Relaxed structures from a DFT study of the reaction O-Mg(C5H5)* + H2O → O-Mg(OH)* + CpH (co-reactant's ligand exchange; following O-H* + MgCp2 → O-Mg(C5H5)* + CpH; the grafted Mg is bonded to one O and one OH of the surface) on amorphous InGaZnO4 with 6.9 OH per nm²

They can include metastable forms and reference structures, such as a clean host or a free molecule. Learned potentials proposed many of the starting structures, and made any amorphous part.

A slab (C5Ga12H20In12MgO56Zn12), relaxed in r2SCAN+rVV10 with the first 49 atoms held:
118
Lattice="10.829 0 0 0.3179 10.7511 0 0 0 27.5" pbc="T T F"
H 6.159 1.301 6.038
H 9.985 6.903 6
O 6.706 1.677 6.732
H 1.832 8.44 6.737
O 10.09 6.826 6.95
O 8.868 9.608 7.05
H 6.772 5.285 7.134
O 2.513 8.651 7.381
H 3.297 10.146 7.561
Zn 3.717 7.121 7.902
Zn 6.086 3.032 8.03
O 6.423 4.947 7.963
O 2.601 5.678 8.016
In 7.698 0.346 8.124
Zn 0.766 6.134 8.088
Ga 9.493 8.29 8.071
O 3.888 10.652 8.162
O 5.386 7.717 8.442
O 4.489 2.702 9.114
O 0.259 7.92 9.051
O 1.716 3.176 9.243
Zn 1.709 9.127 9.236
Ga 4.83 9.322 9.173
O 7.258 2.042 9.269
In 2.622 1.39 9.402
H 9.552 5.044 9.396
O 10.501 5.272 9.447
O 8.415 7.617 9.45
O 6.345 10.305 9.376
In 3.377 4.463 9.578
In 6.727 6.307 9.645
O 9.246 10.39 9.787
O 0.994 0.127 9.881
O 3.435 8.628 10.243
In 5.629 1.426 10.6
O 8.09 4.944 10.619
O 4.987 5.459 10.582
Ga 10.218 0.599 10.681
O 9.913 2.411 10.734
Zn 8.079 2.971 10.749
In 10.23 7.105 10.838
In 7.68 9.351 10.783
In 0.573 3.853 10.89
O 3.678 0.929 11.12
O 2.184 5.177 11.183
Zn 4.381 7.154 11.381
O 6.286 7.765 11.385
O 6.467 2.804 11.964
Zn 2.419 8.978 11.968
O 0.556 8.521 11.873
O 6.557 0.074 11.971
O 10.423 5.551 12.214
O 1.53 2.348 12.322
Zn 5.691 4.584 12.266
Ga 8.694 4.993 12.43
O 8.758 8.326 12.416
O 10.014 0.366 12.535
Ga 2.934 1.221 12.81
O 3.248 7.352 12.885
O 8.949 3.312 13.142
Ga 7.124 7.556 13.125
Ga 10.242 9.357 13.058
O 7.178 5.72 13.193
In 2.245 5.453 13.281
O 2.906 10.2 13.341
O 4.211 4.644 13.54
In 6.455 1.253 13.6
In 10.772 2.16 13.677
O 4.37 1.699 13.896
O 5.898 8.526 14.108
Zn 4.019 8.602 14.161
O 0.98 4.084 14.57
Ga 4.697 3.359 14.73
O 1.201 6.631 14.81
O 10.708 9.597 14.821
O 6.535 2.968 14.921
Ga 8.304 3.377 14.898
O 1.397 1.312 15.045
Zn 1.766 10.195 15.011
O 7.614 10.749 15.051
H 1.743 7.276 15.305
O 8.2 7.85 15.266
O 9.501 2.097 15.425
O 9.023 4.962 15.416
Ga 6.894 9.15 15.536
Ga 10.906 5.368 15.723
O 2.851 8.726 15.74
Zn 9.034 0.353 15.857
In 1.873 2.872 16.249
Zn 10.108 8.408 16.184
O 3.86 3.488 16.307
Ga 8.32 6.362 16.38
H 3.374 8.839 16.543
H 5.86 0.888 16.811
O 10.103 6.691 16.909
O 5.916 8.862 17.043
O 0.637 4.299 17.183
O 9.759 9.961 17.325
O 6.856 6.106 17.404
H 6.394 6.964 17.463
H 8.058 2.233 17.554
H 6.05 9.558 17.701
C 6.118 1.163 17.825
Mg 4.443 2.782 18.029
H 0.753 4.697 18.049
H 9.178 10.009 18.089
C 7.298 1.834 18.215
O 2.566 2.195 18.161
H 5.953 4.953 18.265
H 2.023 1.711 18.782
O 5.483 4.291 18.84
C 5.383 0.857 19.018
H 4.472 0.275 19.076
H 6.194 3.838 19.331
C 7.297 1.949 19.619
C 6.117 1.36 20.112
H 8.073 2.408 20.216
H 5.832 1.278 21.151

A slab (C5Ga12H20In12MgO56Zn12), relaxed in r2SCAN+rVV10 with the first 49 atoms held:
118
Lattice="10.829 0 0 0.3179 10.7511 0 0 0 27.5" pbc="T T F"
H 6.159 1.301 6.038
H 9.985 6.903 6
O 6.706 1.677 6.732
H 1.832 8.44 6.737
O 10.09 6.826 6.95
O 8.868 9.608 7.05
H 6.772 5.285 7.134
O 2.513 8.651 7.381
H 3.297 10.146 7.561
Zn 3.717 7.121 7.902
Zn 6.086 3.032 8.03
O 6.423 4.947 7.963
O 2.601 5.678 8.016
In 7.698 0.346 8.124
Zn 0.766 6.134 8.088
Ga 9.493 8.29 8.071
O 3.888 10.652 8.162
O 5.386 7.717 8.442
O 4.489 2.702 9.114
O 0.259 7.92 9.051
O 1.716 3.176 9.243
Zn 1.709 9.127 9.236
Ga 4.83 9.322 9.173
O 7.258 2.042 9.269
In 2.622 1.39 9.402
H 9.552 5.044 9.396
O 10.501 5.272 9.447
O 8.415 7.617 9.45
O 6.345 10.305 9.376
In 3.377 4.463 9.578
In 6.727 6.307 9.645
O 9.246 10.39 9.787
O 0.994 0.127 9.881
O 3.435 8.628 10.243
In 5.629 1.426 10.6
O 8.09 4.944 10.619
O 4.987 5.459 10.582
Ga 10.218 0.599 10.681
O 9.913 2.411 10.734
Zn 8.079 2.971 10.749
In 10.23 7.105 10.838
In 7.68 9.351 10.783
In 0.573 3.853 10.89
O 3.678 0.929 11.12
O 2.184 5.177 11.183
Zn 4.381 7.154 11.381
O 6.286 7.765 11.385
O 6.467 2.804 11.964
Zn 2.419 8.978 11.968
O 0.556 8.524 11.873
O 6.574 0.078 11.974
O 10.416 5.547 12.21
O 1.528 2.356 12.301
Zn 5.674 4.574 12.294
Ga 8.687 4.989 12.431
O 8.758 8.322 12.423
O 9.997 0.369 12.533
Ga 2.927 1.224 12.814
O 3.266 7.351 12.892
Ga 7.119 7.551 13.103
Ga 10.241 9.359 13.055
O 8.944 3.331 13.192
O 7.179 5.722 13.203
In 2.256 5.448 13.284
O 2.939 10.187 13.327
In 6.481 1.267 13.602
O 4.212 4.63 13.599
In 10.758 2.176 13.652
O 4.391 1.684 13.867
O 5.938 8.53 14.117
Zn 4.053 8.609 14.155
O 0.978 4.093 14.577
Ga 4.683 3.309 14.766
O 1.21 6.65 14.781
O 10.718 9.625 14.812
O 1.416 1.304 14.937
O 6.546 2.986 14.912
Ga 8.321 3.4 14.963
Zn 1.788 10.188 14.982
O 7.293 0.045 15.101
H 1.77 7.273 15.283
O 8.263 7.899 15.353
O 9.541 2.121 15.464
O 9.031 4.975 15.537
Ga 6.932 9.166 15.543
Ga 10.951 5.391 15.746
O 2.872 8.736 15.73
Zn 9.066 0.357 15.826
In 1.814 2.813 16.236
Zn 10.18 8.442 16.205
O 3.842 3.262 16.345
Ga 8.402 6.429 16.491
H 3.378 8.874 16.54
O 10.209 6.727 16.934
O 5.899 9.098 17.047
H 6.273 4.078 17.197
O 0.867 4.42 17.189
O 9.842 10.016 17.337
H 6.081 8.246 17.486
O 7.023 6.572 17.624
H 8.259 2.392 17.835
H 5.661 10.412 17.871
Mg 4.331 2.263 17.966
O 2.404 1.861 18.051
C 6.411 3.584 18.147
H 0.514 4.52 18.076
H 9.25 9.964 18.092
H 6.861 5.78 18.157
O 5.188 0.527 18.356
C 7.445 2.695 18.484
H 1.852 1.264 18.556
H 6.01 0.758 18.828
C 5.537 3.693 19.28
H 4.737 4.417 19.396
C 7.227 2.246 19.806
C 6.06 2.857 20.295
H 7.865 1.571 20.361
H 5.645 2.734 21.285

A slab (C5Ga12H20In12MgO56Zn12), relaxed in r2SCAN+rVV10 with the first 49 atoms held:
118
Lattice="10.829 0 0 0.3179 10.7511 0 0 0 27.5" pbc="T T F"
H 6.159 1.301 6.038
H 9.985 6.903 6
O 6.706 1.677 6.732
H 1.832 8.44 6.737
O 10.09 6.826 6.95
O 8.868 9.608 7.05
H 6.772 5.285 7.134
O 2.513 8.651 7.381
H 3.297 10.146 7.561
Zn 3.717 7.121 7.902
Zn 6.086 3.032 8.03
O 6.423 4.947 7.963
O 2.601 5.678 8.016
In 7.698 0.346 8.124
Zn 0.766 6.134 8.088
Ga 9.493 8.29 8.071
O 3.888 10.652 8.162
O 5.386 7.717 8.442
O 4.489 2.702 9.114
O 0.259 7.92 9.051
O 1.716 3.176 9.243
Zn 1.709 9.127 9.236
Ga 4.83 9.322 9.173
O 7.258 2.042 9.269
In 2.622 1.39 9.402
H 9.552 5.044 9.396
O 10.501 5.272 9.447
O 8.415 7.617 9.45
O 6.345 10.305 9.376
In 3.377 4.463 9.578
In 6.727 6.307 9.645
O 9.246 10.39 9.787
O 0.994 0.127 9.881
O 3.435 8.628 10.243
In 5.629 1.426 10.6
O 8.09 4.944 10.619
O 4.987 5.459 10.582
Ga 10.218 0.599 10.681
O 9.913 2.411 10.734
Zn 8.079 2.971 10.749
In 10.23 7.105 10.838
In 7.68 9.351 10.783
In 0.573 3.853 10.89
O 3.678 0.929 11.12
O 2.184 5.177 11.183
Zn 4.381 7.154 11.381
O 6.286 7.765 11.385
O 6.467 2.804 11.964
Zn 2.419 8.978 11.968
O 0.561 8.522 11.873
O 6.568 0.079 11.974
O 10.406 5.534 12.206
O 1.543 2.348 12.273
Zn 5.668 4.579 12.296
Ga 8.681 4.975 12.44
O 8.767 8.325 12.402
O 9.999 0.366 12.531
Ga 2.932 1.221 12.825
O 3.265 7.335 12.89
Ga 7.133 7.551 13.115
Ga 10.246 9.355 13.054
O 8.912 3.283 13.16
O 7.165 5.717 13.19
In 2.259 5.436 13.278
O 2.967 10.175 13.333
In 6.516 1.304 13.579
In 10.763 2.184 13.615
O 4.211 4.595 13.6
O 4.397 1.647 13.94
O 5.926 8.549 14.114
Zn 4.043 8.58 14.16
O 0.975 4.096 14.531
O 1.158 6.669 14.725
Ga 4.693 3.333 14.829
O 10.73 9.63 14.813
O 1.433 1.312 14.878
O 6.553 2.979 14.944
O 7.39 0.064 15.028
Ga 8.33 3.387 14.952
Zn 1.819 10.201 14.999
H 1.727 7.289 15.228
O 8.265 7.88 15.197
O 9.06 4.998 15.361
H 4.173 0.738 15.452
O 9.591 2.159 15.477
Ga 7.009 9.2 15.46
Ga 10.927 5.41 15.685
O 2.788 8.64 15.694
Zn 9.164 0.374 15.785
In 1.753 2.838 16.212
Zn 10.184 8.417 16.177
Ga 8.338 6.395 16.333
O 4.038 0.404 16.374
O 3.785 3.26 16.363
H 3.223 8.745 16.547
H 4.952 10.385 16.54
O 10.107 6.714 16.893
O 5.971 9.084 16.967
O 0.859 4.493 17.135
O 6.89 6.018 17.291
O 9.809 9.985 17.292
H 6.324 6.794 17.38
H 7.052 0.886 17.625
H 6.331 9.546 17.732
Mg 4.147 1.926 17.81
H 6.724 3.531 17.958
H 0.517 4.604 18.024
O 2.164 1.897 18.053
H 9.331 10.031 18.122
H 1.585 1.228 18.418
C 6.426 1.353 18.375
C 6.259 2.747 18.538
C 5.591 0.697 19.32
H 5.819 10.384 19.498
C 5.324 2.956 19.58
H 4.99 3.917 19.942
C 4.915 1.692 20.065
H 4.215 1.513 20.868

A slab (C5Ga12H20In12MgO56Zn12), relaxed in r2SCAN+rVV10 with the first 49 atoms held:
118
Lattice="10.829 0 0 0.3179 10.7511 0 0 0 27.5" pbc="T T F"
H 6.159 1.301 6.038
H 9.985 6.903 6
O 6.706 1.677 6.732
H 1.832 8.44 6.737
O 10.09 6.826 6.95
O 8.868 9.608 7.05
H 6.772 5.285 7.134
O 2.513 8.651 7.381
H 3.297 10.146 7.561
Zn 3.717 7.121 7.902
Zn 6.086 3.032 8.03
O 6.423 4.947 7.963
O 2.601 5.678 8.016
In 7.698 0.346 8.124
Zn 0.766 6.134 8.088
Ga 9.493 8.29 8.071
O 3.888 10.652 8.162
O 5.386 7.717 8.442
O 4.489 2.702 9.114
O 0.259 7.92 9.051
O 1.716 3.176 9.243
Zn 1.709 9.127 9.236
Ga 4.83 9.322 9.173
O 7.258 2.042 9.269
In 2.622 1.39 9.402
H 9.552 5.044 9.396
O 10.501 5.272 9.447
O 8.415 7.617 9.45
O 6.345 10.305 9.376
In 3.377 4.463 9.578
In 6.727 6.307 9.645
O 9.246 10.39 9.787
O 0.994 0.127 9.881
O 3.435 8.628 10.243
In 5.629 1.426 10.6
O 8.09 4.944 10.619
O 4.987 5.459 10.582
Ga 10.218 0.599 10.681
O 9.913 2.411 10.734
Zn 8.079 2.971 10.749
In 10.23 7.105 10.838
In 7.68 9.351 10.783
In 0.573 3.853 10.89
O 3.678 0.929 11.12
O 2.184 5.177 11.183
Zn 4.381 7.154 11.381
O 6.286 7.765 11.385
O 6.467 2.804 11.964
Zn 2.419 8.978 11.968
O 0.556 8.527 11.869
O 6.561 0.077 11.968
O 10.419 5.546 12.211
O 1.531 2.357 12.335
Zn 5.681 4.583 12.278
Ga 8.689 4.988 12.428
O 8.764 8.329 12.406
O 10.018 0.376 12.538
Ga 2.934 1.224 12.803
O 3.248 7.351 12.886
Ga 7.135 7.556 13.138
Ga 10.242 9.365 13.05
O 8.947 3.313 13.158
O 7.176 5.716 13.194
In 2.24 5.448 13.28
O 2.89 10.208 13.341
In 6.452 1.262 13.592
O 4.204 4.633 13.555
In 10.772 2.177 13.693
O 4.368 1.689 13.889
O 5.886 8.545 14.091
Zn 4.011 8.614 14.154
O 0.966 4.099 14.577
Ga 4.677 3.336 14.749
O 1.153 6.674 14.753
O 10.695 9.621 14.82
O 6.526 2.97 14.915
Ga 8.294 3.378 14.912
O 7.305 0.008 15.036
Zn 1.761 10.205 15.009
O 1.367 1.318 15.082
O 8.177 7.832 15.192
H 1.711 7.293 15.261
O 9.504 2.119 15.461
O 9.018 4.947 15.467
Ga 6.901 9.159 15.505
Ga 10.906 5.41 15.712
O 2.841 8.728 15.735
Zn 9.043 0.367 15.841
Zn 10.094 8.42 16.16
In 1.838 2.879 16.287
O 3.826 3.465 16.31
Ga 8.293 6.377 16.366
H 3.351 8.847 16.545
H 6.087 0.895 16.799
O 10.068 6.72 16.895
O 5.976 8.877 17.045
O 0.921 4.566 17.167
O 9.679 9.951 17.313
O 6.841 6.197 17.416
H 6.444 7.091 17.472
H 6.108 9.576 17.699
C 6.004 1.257 17.813
H 7.438 2.969 17.804
H 4.058 5.318 17.757
H 0.565 4.655 18.053
H 9.074 9.945 18.059
Mg 4.366 2.929 18.162
H 5.521 5.291 18.199
O 2.448 2.354 18.255
C 6.706 2.373 18.334
O 4.623 4.971 18.46
H 4.75 10.713 18.747
C 5.146 0.771 18.834
H 2.057 1.66 18.785
C 6.28 2.577 19.665
C 5.312 1.595 19.973
H 6.626 3.355 20.329
H 4.798 1.484 20.916

A slab (Ga12H14In12MgO56Zn12), relaxed in r2SCAN+rVV10 with the first 49 atoms held:
107
Lattice="10.829 0 0 0.3179 10.7511 0 0 0 27.5" pbc="T T F"
H 6.159 1.301 6.038
H 9.985 6.903 6
O 6.706 1.677 6.732
H 1.832 8.44 6.737
O 10.09 6.826 6.95
O 8.868 9.608 7.05
H 6.772 5.285 7.134
O 2.513 8.651 7.381
H 3.297 10.146 7.561
Zn 3.717 7.121 7.902
Zn 6.086 3.032 8.03
O 6.423 4.947 7.963
O 2.601 5.678 8.016
In 7.698 0.346 8.124
Zn 0.766 6.134 8.088
Ga 9.493 8.29 8.071
O 3.888 10.652 8.162
O 5.386 7.717 8.442
O 4.489 2.702 9.114
O 0.259 7.92 9.051
O 1.716 3.176 9.243
Zn 1.709 9.127 9.236
Ga 4.83 9.322 9.173
O 7.258 2.042 9.269
In 2.622 1.39 9.402
H 9.552 5.044 9.396
O 10.501 5.272 9.447
O 8.415 7.617 9.45
O 6.345 10.305 9.376
In 3.377 4.463 9.578
In 6.727 6.307 9.645
O 9.246 10.39 9.787
O 0.994 0.127 9.881
O 3.435 8.628 10.243
In 5.629 1.426 10.6
O 8.09 4.944 10.619
O 4.987 5.459 10.582
Ga 10.218 0.599 10.681
O 9.913 2.411 10.734
Zn 8.079 2.971 10.749
In 10.23 7.105 10.838
In 7.68 9.351 10.783
In 0.573 3.853 10.89
O 3.678 0.929 11.12
O 2.184 5.177 11.183
Zn 4.381 7.154 11.381
O 6.286 7.765 11.385
O 6.467 2.804 11.964
Zn 2.419 8.978 11.968
O 0.567 8.544 11.772
O 6.575 0.082 12.011
Zn 5.748 4.609 12.225
O 10.457 5.577 12.231
O 1.436 2.317 12.36
Ga 8.724 5.023 12.421
O 8.766 8.319 12.411
O 9.978 0.327 12.527
Ga 2.872 1.227 12.763
O 3.201 7.361 12.854
Ga 10.296 9.316 13.034
O 8.971 3.356 13.139
O 7.219 5.74 13.22
Ga 7.129 7.589 13.156
In 2.193 5.463 13.271
O 2.87 10.233 13.34
O 4.223 4.79 13.457
In 6.346 1.23 13.643
In 10.644 2.05 13.737
O 4.258 1.8 13.871
O 5.846 8.576 14.038
Zn 3.963 8.58 14.146
Ga 4.647 3.51 14.615
O 0.979 3.996 14.599
O 10.94 9.237 14.71
Ga 8.23 3.371 14.848
O 6.439 3.016 14.886
O 1.47 6.424 15.027
Zn 1.782 10.176 15.061
O 1.084 1.247 15.205
O 8.99 1.758 15.225
O 8.046 7.924 15.267
H 1.77 7.284 15.365
O 6.335 0.202 15.523
O 9.067 4.83 15.537
Ga 6.604 9.095 15.649
Ga 0.164 5.282 15.813
O 2.943 8.775 15.786
Zn 9.93 8.553 16.113
In 2.071 2.712 16.188
O 4.038 3.342 16.293
Ga 8.347 6.356 16.291
H 3.604 8.862 16.496
Zn 8.039 0.811 16.561
Mg 5.064 1.573 16.726
O 10.112 6.745 16.777
O 5.565 8.75 17.092
O 0.834 4.141 17.23
O 9.136 9.926 17.248
O 3.218 1.137 17.28
O 6.877 6.177 17.317
H 6.561 5.273 17.409
H 5.749 7.84 17.379
H 2.825 0.323 17.598
O 6.741 1.714 17.721
H 1.046 4.54 18.077
H 8.758 9.623 18.078
H 6.97 2.057 18.583

A slab (Ga12H14In12MgO56Zn12), relaxed in r2SCAN+rVV10 with the first 49 atoms held:
107
Lattice="10.829 0 0 0.3179 10.7511 0 0 0 27.5" pbc="T T F"
H 6.159 1.301 6.038
H 9.985 6.903 6
O 6.706 1.677 6.732
H 1.832 8.44 6.737
O 10.09 6.826 6.95
O 8.868 9.608 7.05
H 6.772 5.285 7.134
O 2.513 8.651 7.381
H 3.297 10.146 7.561
Zn 3.717 7.121 7.902
Zn 6.086 3.032 8.03
O 6.423 4.947 7.963
O 2.601 5.678 8.016
In 7.698 0.346 8.124
Zn 0.766 6.134 8.088
Ga 9.493 8.29 8.071
O 3.888 10.652 8.162
O 5.386 7.717 8.442
O 4.489 2.702 9.114
O 0.259 7.92 9.051
O 1.716 3.176 9.243
Zn 1.709 9.127 9.236
Ga 4.83 9.322 9.173
O 7.258 2.042 9.269
In 2.622 1.39 9.402
H 9.552 5.044 9.396
O 10.501 5.272 9.447
O 8.415 7.617 9.45
O 6.345 10.305 9.376
In 3.377 4.463 9.578
In 6.727 6.307 9.645
O 9.246 10.39 9.787
O 0.994 0.127 9.881
O 3.435 8.628 10.243
In 5.629 1.426 10.6
O 8.09 4.944 10.619
O 4.987 5.459 10.582
Ga 10.218 0.599 10.681
O 9.913 2.411 10.734
Zn 8.079 2.971 10.749
In 10.23 7.105 10.838
In 7.68 9.351 10.783
In 0.573 3.853 10.89
O 3.678 0.929 11.12
O 2.184 5.177 11.183
Zn 4.381 7.154 11.381
O 6.286 7.765 11.385
O 6.467 2.804 11.964
Zn 2.419 8.978 11.968
O 0.563 8.55 11.78
O 6.549 0.077 11.965
Zn 5.735 4.61 12.233
O 10.446 5.552 12.222
O 1.471 2.346 12.382
Ga 8.724 4.98 12.429
O 8.775 8.31 12.404
O 9.988 0.35 12.548
Ga 2.908 1.237 12.791
O 3.224 7.358 12.868
Ga 10.288 9.329 13.045
Ga 7.146 7.546 13.12
O 8.958 3.323 13.206
O 7.214 5.705 13.203
In 2.234 5.45 13.274
O 2.935 10.216 13.323
O 4.232 4.719 13.491
In 6.447 1.28 13.585
In 10.685 2.079 13.776
O 4.342 1.751 13.893
O 5.891 8.45 14.113
Zn 4.015 8.585 14.144
O 0.964 4.045 14.633
Ga 4.71 3.442 14.652
O 11.002 9.25 14.698
O 7.137 0.018 15.042
O 6.516 3.007 14.959
Ga 8.3 3.446 14.953
O 1.496 6.46 15.002
Zn 1.832 10.184 15.024
O 1.293 1.283 15.108
H 1.755 7.342 15.304
O 8.198 7.888 15.27
O 9.29 2.041 15.547
O 9.086 4.976 15.547
Ga 6.849 9.14 15.532
Ga 0.174 5.376 15.825
O 3.03 8.842 15.807
In 1.962 2.836 16.221
Zn 10.028 8.621 16.157
O 3.974 3.417 16.301
Ga 8.448 6.459 16.423
Zn 8.153 0.848 16.504
H 3.655 9.036 16.518
O 10.231 6.824 16.867
O 5.927 9.189 17.11
Mg 4.771 1.906 17.225
O 0.801 4.266 17.282
O 9.372 10.037 17.304
O 7.038 6.45 17.548
H 6.038 8.323 17.533
O 6.487 1.15 17.656
O 2.936 1.505 17.709
H 6.3 0.212 17.839
H 2.467 0.754 18.073
H 1.088 4.714 18.082
H 7.065 5.765 18.219
H 9.055 9.757 18.165

A slab (Ga12H14In12MgO56Zn12), relaxed in r2SCAN+rVV10 with the first 49 atoms held:
107
Lattice="10.829 0 0 0.3179 10.7511 0 0 0 27.5" pbc="T T F"
H 6.159 1.301 6.038
H 9.985 6.903 6
O 6.706 1.677 6.732
H 1.832 8.44 6.737
O 10.09 6.826 6.95
O 8.868 9.608 7.05
H 6.772 5.285 7.134
O 2.513 8.651 7.381
H 3.297 10.146 7.561
Zn 3.717 7.121 7.902
Zn 6.086 3.032 8.03
O 6.423 4.947 7.963
O 2.601 5.678 8.016
In 7.698 0.346 8.124
Zn 0.766 6.134 8.088
Ga 9.493 8.29 8.071
O 3.888 10.652 8.162
O 5.386 7.717 8.442
O 4.489 2.702 9.114
O 0.259 7.92 9.051
O 1.716 3.176 9.243
Zn 1.709 9.127 9.236
Ga 4.83 9.322 9.173
O 7.258 2.042 9.269
In 2.622 1.39 9.402
H 9.552 5.044 9.396
O 10.501 5.272 9.447
O 8.415 7.617 9.45
O 6.345 10.305 9.376
In 3.377 4.463 9.578
In 6.727 6.307 9.645
O 9.246 10.39 9.787
O 0.994 0.127 9.881
O 3.435 8.628 10.243
In 5.629 1.426 10.6
O 8.09 4.944 10.619
O 4.987 5.459 10.582
Ga 10.218 0.599 10.681
O 9.913 2.411 10.734
Zn 8.079 2.971 10.749
In 10.23 7.105 10.838
In 7.68 9.351 10.783
In 0.573 3.853 10.89
O 3.678 0.929 11.12
O 2.184 5.177 11.183
Zn 4.381 7.154 11.381
O 6.286 7.765 11.385
O 6.467 2.804 11.964
Zn 2.419 8.978 11.968
O 0.547 8.524 11.886
O 6.576 0.07 11.967
O 1.547 2.361 12.207
O 10.404 5.543 12.204
Zn 5.661 4.561 12.315
Ga 8.68 4.989 12.44
O 9.988 0.356 12.533
O 8.738 8.31 12.487
Ga 2.929 1.219 12.854
O 3.313 7.339 12.91
Ga 7.07 7.545 13.069
Ga 10.236 9.351 13.087
O 8.918 3.316 13.189
O 7.169 5.724 13.203
In 2.325 5.426 13.284
O 3.037 10.137 13.308
In 10.761 2.203 13.547
In 6.592 1.294 13.578
O 4.26 4.593 13.689
O 4.478 1.658 13.83
Zn 4.114 8.612 14.165
O 6.022 8.438 14.266
O 1.035 4.077 14.529
O 1.527 1.284 14.646
Ga 4.756 3.238 14.821
O 1.304 6.62 14.786
O 10.745 9.554 14.843
Zn 1.819 10.169 14.948
O 7.851 10.743 14.936
O 6.631 2.951 14.976
Ga 8.398 3.448 15.007
H 1.821 7.282 15.283
O 9.117 5.096 15.391
O 9.675 2.184 15.461
Ga 6.883 9.35 15.64
Ga 0.191 5.393 15.714
O 2.904 8.74 15.733
Zn 9.239 0.374 15.756
In 1.814 2.707 16.111
O 8.145 8.136 16.189
O 3.885 2.889 16.362
Zn 10.181 8.523 16.426
H 3.441 8.995 16.495
Ga 8.488 6.37 16.638
O 5.493 10.023 16.662
O 10.315 6.715 16.95
O 0.885 4.292 17.12
Mg 4.214 1.171 17.32
O 10.233 10.242 17.366
O 2.241 1.095 17.464
O 7.311 5.462 17.623
H 5.8 10.204 17.599
H 1.543 0.581 17.876
H 0.699 4.479 18.042
H 6.642 6.006 18.045
H 9.691 10.316 18.156
O 5.387 0.693 18.699
H 5.44 0.822 19.642

A slab (Ga12H14In12MgO56Zn12), relaxed in r2SCAN+rVV10 with the first 49 atoms held:
107
Lattice="10.829 0 0 0.3179 10.7511 0 0 0 27.5" pbc="T T F"
H 6.159 1.301 6.038
H 9.985 6.903 6
O 6.706 1.677 6.732
H 1.832 8.44 6.737
O 10.09 6.826 6.95
O 8.868 9.608 7.05
H 6.772 5.285 7.134
O 2.513 8.651 7.381
H 3.297 10.146 7.561
Zn 3.717 7.121 7.902
Zn 6.086 3.032 8.03
O 6.423 4.947 7.963
O 2.601 5.678 8.016
In 7.698 0.346 8.124
Zn 0.766 6.134 8.088
Ga 9.493 8.29 8.071
O 3.888 10.652 8.162
O 5.386 7.717 8.442
O 4.489 2.702 9.114
O 0.259 7.92 9.051
O 1.716 3.176 9.243
Zn 1.709 9.127 9.236
Ga 4.83 9.322 9.173
O 7.258 2.042 9.269
In 2.622 1.39 9.402
H 9.552 5.044 9.396
O 10.501 5.272 9.447
O 8.415 7.617 9.45
O 6.345 10.305 9.376
In 3.377 4.463 9.578
In 6.727 6.307 9.645
O 9.246 10.39 9.787
O 0.994 0.127 9.881
O 3.435 8.628 10.243
In 5.629 1.426 10.6
O 8.09 4.944 10.619
O 4.987 5.459 10.582
Ga 10.218 0.599 10.681
O 9.913 2.411 10.734
Zn 8.079 2.971 10.749
In 10.23 7.105 10.838
In 7.68 9.351 10.783
In 0.573 3.853 10.89
O 3.678 0.929 11.12
O 2.184 5.177 11.183
Zn 4.381 7.154 11.381
O 6.286 7.765 11.385
O 6.467 2.804 11.964
Zn 2.419 8.978 11.968
O 0.541 8.548 11.824
O 6.554 0.067 11.972
O 10.442 5.555 12.206
Zn 5.717 4.589 12.26
O 1.506 2.338 12.356
Ga 8.723 4.991 12.438
O 8.728 8.315 12.485
O 9.995 0.352 12.556
Ga 2.941 1.226 12.82
O 3.274 7.36 12.889
Ga 7.072 7.539 13.063
Ga 10.258 9.34 13.09
O 8.962 3.321 13.179
O 7.197 5.721 13.194
In 2.285 5.418 13.286
O 2.949 10.193 13.326
In 6.595 1.318 13.567
O 4.254 4.661 13.555
In 10.724 2.132 13.763
O 4.437 1.674 13.883
O 5.968 8.411 14.243
Zn 4.05 8.614 14.154
O 1.061 4.045 14.614
Ga 4.763 3.359 14.698
O 6.606 3.065 14.847
O 10.873 9.221 14.782
O 7.363 0.032 15.009
O 1.347 1.258 15.022
Ga 8.364 3.568 14.961
O 1.52 6.493 14.967
Zn 1.738 10.138 14.984
O 9.181 5.181 15.294
H 1.786 7.359 15.307
O 9.404 2.202 15.566
Ga 6.833 9.304 15.605
Ga 0.234 5.394 15.783
O 2.994 8.843 15.789
In 2.009 2.747 16.243
O 7.997 8.063 16.24
O 4.056 3.131 16.333
Zn 9.987 8.657 16.373
H 3.596 9.236 16.435
Zn 8.306 0.944 16.512
Ga 8.519 6.334 16.624
O 5.504 10.027 16.774
O 10.299 6.788 16.941
Mg 4.789 1.371 17.036
O 0.835 4.227 17.211
O 9.687 10.294 17.402
O 6.699 1.616 17.534
O 7.413 5.23 17.526
O 2.889 1.276 17.646
H 5.603 9.629 17.646
H 6.544 5.599 17.7
H 6.892 2.535 17.759
H 2.33 0.57 17.974
H 0.934 4.585 18.096
H 9.408 10.133 18.306
